Relaxed crystal structures

SrCaMoTe4 (Cmme), relaxed in r2SCAN:
{"group": "Cmme", "cell": {"a": 6.54, "b": 6.55, "c": 20.701}, "sites": [["Sr", "4g", 0, 0.25, 0.2674], ["Ca", "4g", 0, 0.25, 0.5781], ["Mo", "4e", 0.25, 0.25, 0], ["Te", "4g", 0, 0.25, 0.425], ["Te", "4g", 0, 0.25, 0.734], ["Te", "8m", 0, 0.0014, 0.0807]]}

SrCaMoTe4 (P-1), relaxed in r2SCAN:
{"group": "P-1", "cell": {"a": 6.476, "b": 6.674, "c": 21.134, "alpha": 94.4, "beta": 93.06, "gamma": 90}, "sites": [["Mo", "2i", 0.8181, 0.3757, 0.0035], ["Mo", "2i", 0.8165, 0.876, 0.0035], ["Te", "2i", 0.9415, 0.1479, 0.0977], ["Te", "2i", 0.9406, 0.6496, 0.0978], ["Te", "2i", 0.4478, 0.3922, 0.0712], ["Te", "2i", 0.4442, 0.8926, 0.072], ["Sr", "2i", 0.2128, -0.0554, 0.272], ["Sr", "2i", 0.7084, 0.4447, 0.2723], ["Te", "2i", 0.7117, -0.056, 0.2697], ["Te", "2i", 0.2086, 0.444, 0.2694], ["Ca", "2i", 0.7371, -0.0187, 0.423], ["Ca", "2i", 0.236, 0.4813, 0.4229], ["Te", "2i", 0.2376, -0.0179, 0.4265], ["Te", "2i", 0.7368, 0.4822, 0.4267]]}

SrCaMoTe4 (Pbam), relaxed in r2SCAN:
{"group": "Pbam", "cell": {"a": 8.099, "b": 12.927, "c": 8.703}, "sites": [["Mo", "4e", 0, 0, 0.249], ["Ca", "4g", 0.0879, 0.3198, 0], ["Sr", "4h", 0.0883, 0.3204, 0.5], ["Te", "4g", 0.2192, 0.0494, 0], ["Te", "4h", 0.212, 0.053, 0.5], ["Te", "8i", 0.3713, 0.2982, 0.2387]]}

SrCaMoTe4 (Pnma), relaxed in r2SCAN:
{"group": "Pnma", "cell": {"a": 15.751, "b": 9.577, "c": 7.267}, "sites": [["Ca", "4a", 0, 0, 0], ["Sr", "4c", 0.2678, 0.25, 0.9704], ["Mo", "4c", 0.0853, 0.25, 0.387], ["Te", "4c", 0.0804, 0.25, 0.7458], ["Te", "4c", 0.4319, 0.25, 0.2578], ["Te", "8d", 0.1645, 0.0322, 0.2491]]}

SrCaMoTe4 (P2/m), relaxed in r2SCAN:
{"group": "P2/m", "cell": {"a": 6.484, "b": 6.684, "c": 41.778, "beta": 89.47}, "sites": [["Mo", "2m", -0.0685, 0, 0.0926], ["Mo", "2n", -0.0671, 0.5, 0.0927], ["Mo", "4o", 0.299, 0.2499, 0.0891], ["Te", "4o", 0.0365, 0.2491, 0.1401], ["Te", "2m", 0.5452, 0, 0.1271], ["Te", "2n", 0.5486, 0.5, 0.1267], ["Te", "2m", 0.1946, 0, 0.0417], ["Te", "2n", 0.195, 0.5, 0.0417], ["Te", "4o", 0.6842, 0.25, 0.055], ["Sr", "2m", 0.2683, 0, 0.2296], ["Sr", "2n", 0.7642, 0.5, 0.2297], ["Te", "2m", 0.7679, 0, 0.2269], ["Te", "2n", 0.2651, 0.5, 0.2269], ["Sr", "2m", 0.762, 0, 0.3077], ["Sr", "2n", 0.2608, 0.5, 0.3077], ["Te", "2m", 0.2619, 0, 0.3092], ["Te", "2n", 0.7608, 0.5, 0.3092], ["Ca", "2m", 0.2569, 0, 0.3864], ["Ca", "2n", 0.7566, 0.5, 0.3864], ["Te", "2m", 0.7569, 0, 0.3869], ["Te", "2n", 0.2566, 0.5, 0.3869], ["Ca", "2m", 0.7523, 0, 0.4623], ["Ca", "2n", 0.2522, 0.5, 0.4623], ["Te", "2m", 0.2523, 0, 0.4621], ["Te", "2n", 0.7522, 0.5, 0.4621]]}

SrCaMoTe4 (P2/m), relaxed in r2SCAN:
{"group": "P2/m", "cell": {"a": 6.397, "b": 6.825, "c": 41.464, "beta": 87.46}, "sites": [["Mo", "2m", 0.8085, 0, 0.0892], ["Mo", "2n", 0.8058, 0.5, 0.0888], ["Mo", "4o", 0.3074, 0.25, 0.089], ["Te", "4o", 0.6231, 0.25, 0.1323], ["Te", "2m", 0.1255, 0, 0.1325], ["Te", "2n", 0.1204, 0.5, 0.132], ["Te", "2m", 0.1482, 0, 0.0458], ["Te", "2n", 0.1476, 0.5, 0.0457], ["Te", "4o", 0.6478, 0.2492, 0.0457], ["Sr", "2m", 0.3265, 0, 0.2275], ["Sr", "2n", 0.8297, 0.5, 0.2276], ["Te", "2m", 0.8271, 0, 0.2249], ["Te", "2n", 0.331, 0.5, 0.2247], ["Sr", "2m", 0.8052, 0, 0.3063], ["Sr", "2n", 0.3062, 0.5, 0.3062], ["Te", "2m", 0.3047, 0, 0.3077], ["Te", "2n", 0.8058, 0.5, 0.3077], ["Ca", "2m", 0.2827, 0, 0.3856], ["Ca", "2n", 0.783, 0.5, 0.3856], ["Te", "2m", 0.7826, 0, 0.386], ["Te", "2n", 0.2829, 0.5, 0.386], ["Ca", "2m", 0.7609, 0, 0.4621], ["Ca", "2n", 0.2609, 0.5, 0.4621], ["Te", "2m", 0.261, 0, 0.4618], ["Te", "2n", 0.761, 0.5, 0.4618]]}

SrCaMoTe4 (P-1), relaxed in r2SCAN:
{"group": "P-1", "cell": {"a": 10.901, "b": 10.859, "c": 8.654, "alpha": 112.4, "beta": 97.59, "gamma": 80.91}, "sites": [["Mo", "2i", 0.0896, 0.0821, 0.0026], ["Mo", "2i", 0.2155, 0.8113, 0.027], ["Te", "2i", 0.0842, -0.0008, 0.2574], ["Te", "2i", 0.9617, 0.3276, 0.2045], ["Te", "2i", 0.75, 0.0989, 0.2092], ["Te", "2i", 0.3112, 0.2232, 0.2157], ["Te", "2i", 0.8498, 0.7708, 0.1959], ["Te", "2i", 0.4395, 0.8616, 0.2258], ["Te", "2i", 0.2117, 0.6441, 0.2193], ["Te", "2i", 0.6205, 0.4571, 0.243], ["Ca", "2i", 0.6231, 0.618, -0.0041], ["Ca", "1c", 0, 0.5, 0], ["Ca", "1d", 0.5, 0, 0], ["Sr", "2i", 0.847, 0.6446, 0.463], ["Sr", "2i", 0.4427, 0.7141, 0.5015]]}

SrCaMoTe4 (P2/m), relaxed in r2SCAN+rVV10:
{"group": "P2/m", "cell": {"a": 6.458, "b": 6.649, "c": 40.704, "beta": 89.55}, "sites": [["Mo", "2m", -0.0727, 0, 0.091], ["Mo", "2n", -0.0702, 0.5, 0.0911], ["Mo", "4o", 0.2955, 0.2498, 0.0876], ["Te", "4o", 0.0331, 0.2485, 0.1398], ["Te", "2m", 0.5413, 0, 0.1266], ["Te", "2n", 0.5472, 0.5, 0.1261], ["Te", "2m", 0.1912, 0, 0.0388], ["Te", "2n", 0.1919, 0.5, 0.0388], ["Te", "4o", 0.6797, 0.25, 0.0523], ["Sr", "2m", 0.2685, 0, 0.2232], ["Sr", "2n", 0.7627, 0.5, 0.2233], ["Te", "2m", 0.7674, 0, 0.2221], ["Te", "2n", 0.2641, 0.5, 0.2217], ["Sr", "2m", 0.7609, 0, 0.3039], ["Sr", "2n", 0.2595, 0.5, 0.3038], ["Te", "2m", 0.2608, 0, 0.3049], ["Te", "2n", 0.7595, 0.5, 0.3049], ["Ca", "2m", 0.2561, 0, 0.3838], ["Ca", "2n", 0.7556, 0.5, 0.3838], ["Te", "2m", 0.756, 0, 0.3846], ["Te", "2n", 0.2556, 0.5, 0.3845], ["Ca", "2m", 0.752, 0, 0.4616], ["Ca", "2n", 0.2519, 0.5, 0.4616], ["Te", "2m", 0.252, 0, 0.4612], ["Te", "2n", 0.7519, 0.5, 0.4612]]}

SrCaMoTe4 (P2/m), relaxed in r2SCAN+rVV10:
{"group": "P2/m", "cell": {"a": 6.368, "b": 6.781, "c": 40.526, "beta": 87.25}, "sites": [["Mo", "2m", 0.8079, 0, 0.0879], ["Mo", "2n", 0.8035, 0.5, 0.0873], ["Mo", "4o", 0.3064, 0.2501, 0.0876], ["Te", "4o", 0.6205, 0.2497, 0.1321], ["Te", "2m", 0.1243, 0, 0.1322], ["Te", "2n", 0.1161, 0.5, 0.1317], ["Te", "2m", 0.1481, 0, 0.0433], ["Te", "2n", 0.1467, 0.5, 0.0432], ["Te", "4o", 0.6473, 0.2488, 0.0432], ["Sr", "2m", 0.3323, 0, 0.2221], ["Sr", "2n", 0.8377, 0.5, 0.2219], ["Te", "2m", 0.8323, 0, 0.2206], ["Te", "2n", 0.3388, 0.5, 0.2202], ["Sr", "2m", 0.8094, 0, 0.3029], ["Sr", "2n", 0.3111, 0.5, 0.3028], ["Te", "2m", 0.3091, 0, 0.304], ["Te", "2n", 0.8108, 0.5, 0.3039], ["Ca", "2m", 0.2854, 0, 0.3833], ["Ca", "2n", 0.7859, 0.5, 0.3833], ["Te", "2m", 0.7852, 0, 0.384], ["Te", "2n", 0.2857, 0.5, 0.3839], ["Ca", "2m", 0.7617, 0, 0.4614], ["Ca", "2n", 0.2619, 0.5, 0.4614], ["Te", "2m", 0.2619, 0, 0.461], ["Te", "2n", 0.762, 0.5, 0.461]]}
